Relaxed structures: P63/mcm Sc5Ge3(0001) on P63/mmc Ru(0001)

1 cell of Sc5Ge3(0001) on 9 of Ru(0001), with [2-1-10] along [11-20]; the film is strained by +2.2% and +2.2% in the plane and −0.9% along its normal. The learned potential PET-MAD placed the film on the substrate, for up to three pairs of terminations. DFT then relaxed up to 6 Å on each side of the interface, with the rest of the substrate held and the rest of the film rigid, and the same atoms of each slab alone.

The interface (12 Ge, 54 Ru and 20 Sc atoms), relaxed in r2SCAN+rVV10:
86
Lattice="8.0975 0 0 -4.0488 7.0126 0 0 0 35.84" pbc="T T F"
Ru 0.001 1.557 6.67
Ru 2.7 1.557 6.67
Ru 5.399 1.557 6.67
Ru -1.349 3.895 6.67
Ru 1.35 3.895 6.67
Ru 4.05 3.895 6.67
Ru -2.698 6.232 6.67
Ru 0.001 6.232 6.67
Ru 2.7 6.232 6.67
Ru 1.35 0.779 8.722
Ru 4.049 0.779 8.722
Ru 6.748 0.779 8.722
Ru 0 3.117 8.722
Ru 2.699 3.117 8.722
Ru 5.399 3.117 8.722
Ru -1.349 5.455 8.722
Ru 1.35 5.455 8.722
Ru 4.049 5.455 8.722
Ru -0.001 1.557 10.874
Ru 2.699 1.557 10.874
Ru 5.398 1.557 10.874
Ru -1.35 3.895 10.874
Ru 1.349 3.895 10.874
Ru 4.048 3.895 10.874
Ru -2.7 6.232 10.874
Ru -0.001 6.232 10.874
Ru 2.699 6.232 10.874
Ru 1.381 0.768 13.029
Ru 4.076 0.752 13.033
Ru 6.78 0.758 13.027
Ru 0.036 3.104 13.03
Ru 2.74 3.097 13.033
Ru 5.43 3.093 13.03
Ru -1.32 5.44 13.025
Ru 1.384 5.437 13.03
Ru 4.079 5.436 13.031
Ru 5.407 1.522 15.128
Ru 0.002 1.562 15.147
Ru -1.33 3.889 15.123
Ru 1.394 3.894 15.128
Ru -2.704 6.246 15.126
Ru 2.717 6.225 15.119
Ru 2.715 1.552 15.151
Ru 4.08 3.893 15.152
Ru 0.014 6.209 15.153
Ru 4.016 0.736 17.22
Ru 6.746 0.747 17.244
Ru 1.353 0.831 17.22
Ru 5.493 3.038 17.208
Ru 2.781 3.079 17.226
Ru 0.039 3.194 17.203
Ru -1.435 5.434 17.196
Ru 1.407 5.445 17.257
Ru 4.037 5.478 17.251
Ge 5.219 1.256 19.298
Ge 1.675 3.875 19.29
Ge -2.882 6.53 19.297
Sc -0.4 2.144 19.48
Sc 4.737 3.928 19.459
Sc -0.333 5.6 19.462
Sc 2.682 1.555 20.297
Sc 2.685 6.22 20.312
Ge 3.54 3.891 22.047
Ge 0.231 6.647 22.04
Ge 0.231 1.123 22.054
Sc 5.723 2.152 22.076
Sc 0.632 3.881 22.079
Sc -2.361 5.618 22.076
Sc 2.68 1.551 23.45
Sc 2.684 6.223 23.452
Ge 5.161 1.163 24.938
Sc -0.374 2.178 24.896
Ge 1.786 3.892 24.939
Sc 4.754 3.891 24.894
Sc -0.373 5.609 24.896
Ge -2.939 6.619 24.94
Sc 2.686 1.553 26.395
Sc 2.685 6.228 26.393
Sc 5.74 2.169 27.644
Sc -2.355 5.614 27.646
Sc 0.625 3.893 27.65
Ge 0.247 1.106 27.99
Ge 3.521 3.892 27.991
Ge 0.247 6.677 27.995
Sc 2.683 1.561 29.231
Sc 2.689 6.231 29.229

The strained slab of P63/mcm Sc5Ge3(0001) alone (12 Ge and 20 Sc atoms), relaxed in r2SCAN+rVV10:
32
Lattice="8.0975 0 0 -4.0488 7.0126 0 0 0 23.04" pbc="T T F"
Ge 5.216 1.24 6.508
Ge 1.709 3.893 6.491
Ge -2.879 6.542 6.491
Sc -0.303 2.077 6.554
Sc 4.652 3.892 6.554
Sc -0.303 5.705 6.551
Sc 2.694 1.556 7.638
Sc 2.702 6.227 7.638
Ge 0.237 1.142 9.297
Sc 5.755 2.172 9.289
Sc 0.63 3.891 9.28
Ge 3.573 3.891 9.297
Sc -2.341 5.606 9.28
Ge 0.237 6.641 9.288
Sc 2.695 1.553 10.729
Sc 2.7 6.226 10.729
Ge 5.176 1.166 12.197
Sc -0.359 2.181 12.155
Ge 1.801 3.894 12.199
Sc 4.769 3.894 12.153
Sc -0.358 5.612 12.155
Ge -2.924 6.622 12.199
Sc 2.7 1.556 13.654
Sc 2.7 6.231 13.652
Sc 5.754 2.172 14.903
Sc 0.64 3.896 14.909
Sc -2.34 5.617 14.905
Ge 0.262 1.109 15.249
Ge 3.536 3.895 15.25
Ge 0.261 6.68 15.255
Sc 2.698 1.564 16.49
Sc 2.704 6.234 16.488

The interface (12 Ge, 54 Ru and 20 Sc atoms), relaxed in r2SCAN+rVV10:
86
Lattice="8.0975 0 0 -4.0488 7.0126 0 0 0 35.84" pbc="T T F"
Ru 0.001 1.557 6.857
Ru 2.7 1.557 6.857
Ru 5.399 1.557 6.857
Ru -1.349 3.895 6.857
Ru 1.35 3.895 6.857
Ru 4.05 3.895 6.857
Ru -2.698 6.232 6.857
Ru 0.001 6.232 6.857
Ru 2.7 6.232 6.857
Ru 1.35 0.779 8.909
Ru 4.049 0.779 8.909
Ru 6.748 0.779 8.909
Ru 0 3.117 8.909
Ru 2.699 3.117 8.909
Ru 5.399 3.117 8.909
Ru -1.349 5.455 8.909
Ru 1.35 5.455 8.909
Ru 4.049 5.455 8.909
Ru -0.001 1.557 11.06
Ru 2.699 1.557 11.06
Ru 5.398 1.557 11.06
Ru -1.35 3.895 11.06
Ru 1.349 3.895 11.06
Ru 4.048 3.895 11.06
Ru -2.7 6.232 11.06
Ru -0.001 6.232 11.06
Ru 2.699 6.232 11.06
Ru 4.076 0.742 13.199
Ru 6.778 0.744 13.198
Ru 1.375 0.763 13.228
Ru 0.043 3.113 13.209
Ru 2.708 3.111 13.205
Ru 5.426 3.104 13.216
Ru 1.377 5.439 13.241
Ru 4.055 5.45 13.203
Ru -1.31 5.451 13.198
Ru 5.406 1.457 15.266
Ru -0.064 1.602 15.269
Ru 2.787 1.586 15.272
Ru -1.26 3.943 15.268
Ru 3.983 3.938 15.284
Ru -2.695 6.151 15.279
Ru 1.349 3.889 15.424
Ru 0.022 6.236 15.431
Ru 2.704 6.211 15.443
Ru 1.346 0.791 17.088
Ru 5.432 3.098 17.097
Ru 6.758 0.82 17.448
Ru -1.372 5.451 17.448
Ru 2.747 3.084 17.453
Ru 1.35 5.437 17.587
Ru 4.085 0.738 17.708
Ru 4.041 5.44 17.662
Ru 0.035 3.138 17.835
Sc 1.344 0.778 19.288
Sc 5.401 3.129 19.301
Sc 6.345 0.097 20.063
Sc 2.298 3.801 20.087
Sc -0.565 5.449 20.097
Ge 3.786 1.226 20.47
Ge -0.263 2.666 20.497
Ge 4.562 5.459 20.493
Sc 1.355 0.77 21.968
Sc 5.374 3.108 21.972
Sc 4.408 0.137 23.341
Sc 0.354 3.738 23.336
Sc 3.307 5.449 23.336
Ge 6.974 1.178 23.399
Ge 2.929 2.7 23.407
Ge -1.832 5.45 23.4
Sc 1.343 0.773 24.859
Sc 5.391 3.111 24.86
Sc 6.392 0.169 26.268
Ge 3.816 1.162 26.285
Ge -0.23 2.722 26.281
Sc 2.343 3.718 26.266
Sc -0.656 5.45 26.264
Ge 4.491 5.449 26.287
Sc 1.339 0.775 27.911
Sc 5.389 3.108 27.912
Sc 4.321 0.287 29.032
Ge 6.905 1.059 29.042
Ge 2.859 2.82 29.039
Sc 0.275 3.602 29.025
Ge -1.692 5.448 29.035
Sc 3.479 5.448 29.036

The strained slab of P63/mcm Sc5Ge3(0001) alone (12 Ge and 20 Sc atoms), relaxed in r2SCAN+rVV10:
32
Lattice="8.0975 0 0 -4.0488 7.0126 0 0 0 23.04" pbc="T T F"
Sc 1.359 0.78 6.511
Sc 5.385 3.13 6.511
Ge 3.813 1.179 7.747
Ge -0.234 2.722 7.744
Ge 4.504 5.455 7.747
Sc 6.431 0.241 8.144
Sc 2.376 3.657 8.126
Sc -0.729 5.45 8.126
Sc 1.345 0.773 9.356
Sc 5.387 3.116 9.357
Ge 6.966 1.166 10.832
Ge 2.922 2.72 10.823
Ge -1.813 5.453 10.824
Sc 4.399 0.161 10.873
Sc 0.35 3.732 10.857
Sc 3.329 5.454 10.874
Sc 1.346 0.782 12.305
Sc 5.395 3.119 12.306
Sc 6.395 0.178 13.714
Ge 3.82 1.171 13.731
Ge -0.227 2.731 13.727
Sc 2.346 3.727 13.711
Sc -0.653 5.458 13.71
Ge 4.494 5.458 13.733
Sc 1.342 0.784 15.357
Sc 5.393 3.116 15.358
Sc 4.324 0.295 16.478
Ge 6.909 1.068 16.488
Ge 2.863 2.829 16.485
Sc 0.278 3.611 16.471
Ge -1.688 5.457 16.48
Sc 3.483 5.457 16.482

The interface (12 Ge, 54 Ru and 20 Sc atoms), relaxed in r2SCAN+rVV10:
86
Lattice="8.0975 0 0 -4.0488 7.0126 0 0 0 36" pbc="T T F"
Ru 0.001 1.557 6.539
Ru 2.7 1.557 6.539
Ru 5.399 1.557 6.539
Ru -1.349 3.895 6.539
Ru 1.35 3.895 6.539
Ru 4.05 3.895 6.539
Ru -2.698 6.232 6.539
Ru 0.001 6.232 6.539
Ru 2.7 6.232 6.539
Ru 1.35 0.779 8.591
Ru 4.049 0.779 8.591
Ru 6.748 0.779 8.591
Ru 0 3.117 8.591
Ru 2.699 3.117 8.591
Ru 5.399 3.117 8.591
Ru -1.349 5.455 8.591
Ru 1.35 5.455 8.591
Ru 4.049 5.455 8.591
Ru -0.001 1.557 10.743
Ru 2.699 1.557 10.743
Ru 5.398 1.557 10.743
Ru -1.35 3.895 10.743
Ru 1.349 3.895 10.743
Ru 4.048 3.895 10.743
Ru -2.7 6.232 10.743
Ru -0.001 6.232 10.743
Ru 2.699 6.232 10.743
Ru 1.376 0.759 12.899
Ru 4.085 0.758 12.901
Ru 6.777 0.759 12.904
Ru 0.024 3.096 12.893
Ru 2.726 3.104 12.902
Ru 5.429 3.105 12.892
Ru -1.315 5.434 12.895
Ru 1.382 5.441 12.903
Ru 4.073 5.443 12.9
Ru 2.715 1.549 14.991
Ru -0.004 1.56 15.013
Ru 5.423 1.588 14.99
Ru -1.339 3.891 15.04
Ru 1.329 3.883 14.987
Ru 4.076 3.904 15.01
Ru -2.66 6.201 14.991
Ru 0.022 6.2 15.016
Ru 2.719 6.228 15.03
Ru 1.288 0.706 17.015
Ru 4.192 0.724 17.022
Ru 2.689 3.21 17.014
Ru 6.712 0.768 17.142
Ru -0.001 3.09 17.134
Ru 5.391 3.154 17.14
Ru -1.306 5.44 17.146
Ru 1.417 5.399 17.154
Ru 4.093 5.502 17.155
Sc 2.726 1.539 18.776
Ge 5.307 1.901 19.382
Ge 1.141 3.6 19.389
Ge -2.29 6.152 19.435
Sc -0.267 0.937 19.569
Sc 3.702 4.468 19.578
Sc 0.717 6.271 19.567
Sc -1.316 3.877 20.703
Sc 2.752 1.581 21.14
Sc 5.799 0.931 22.369
Ge 0.233 1.97 22.367
Ge 4.36 3.512 22.381
Sc 1.742 4.518 22.378
Sc -3.377 6.229 22.356
Ge -0.429 6.193 22.358
Sc 2.738 1.554 23.839
Sc -1.31 3.891 23.84
Sc -0.321 0.941 25.245
Sc 3.735 4.512 25.246
Sc 0.751 6.225 25.245
Ge 5.185 1.929 25.276
Ge 1.193 3.484 25.275
Ge -2.21 6.261 25.276
Sc -1.308 3.891 26.654
Sc 2.734 1.554 26.921
Sc 5.734 0.951 27.97
Sc 1.763 4.45 27.97
Sc -3.335 6.273 27.975
Ge 0.168 1.977 28.196
Ge 4.395 3.564 28.189
Ge -0.393 6.125 28.194
Sc -1.31 3.896 29.484

The strained slab of P63/mcm Sc5Ge3(0001) alone (12 Ge and 20 Sc atoms), relaxed in r2SCAN+rVV10:
32
Lattice="8.0975 0 0 -4.0488 7.0126 0 0 0 25.6" pbc="T T F"
Sc 2.785 1.646 7.131
Ge 5.194 1.973 8.401
Ge 1.294 3.575 8.386
Ge -2.19 6.401 8.4
Sc -0.254 1.118 8.665
Sc 3.845 4.541 8.655
Sc 0.704 6.291 8.654
Sc -1.27 3.988 9.742
Sc 2.78 1.646 9.969
Ge 0.279 2.049 11.349
Ge 4.385 3.6 11.348
Ge -0.378 6.296 11.346
Sc 5.82 1.031 11.371
Sc 1.789 4.588 11.372
Sc -3.325 6.327 11.374
Sc 2.78 1.646 12.809
Sc -1.269 3.984 12.81
Sc -0.28 1.034 14.216
Ge 5.226 2.022 14.246
Ge 1.234 3.577 14.245
Sc 3.776 4.605 14.217
Sc 0.793 6.318 14.215
Ge -2.169 6.354 14.246
Sc -1.267 3.984 15.624
Sc 2.775 1.646 15.891
Sc 5.775 1.043 16.94
Sc 1.805 4.543 16.941
Sc -3.294 6.366 16.945
Ge 0.21 2.069 17.167
Ge 4.437 3.656 17.159
Ge -0.351 6.218 17.164
Sc -1.269 3.989 18.455
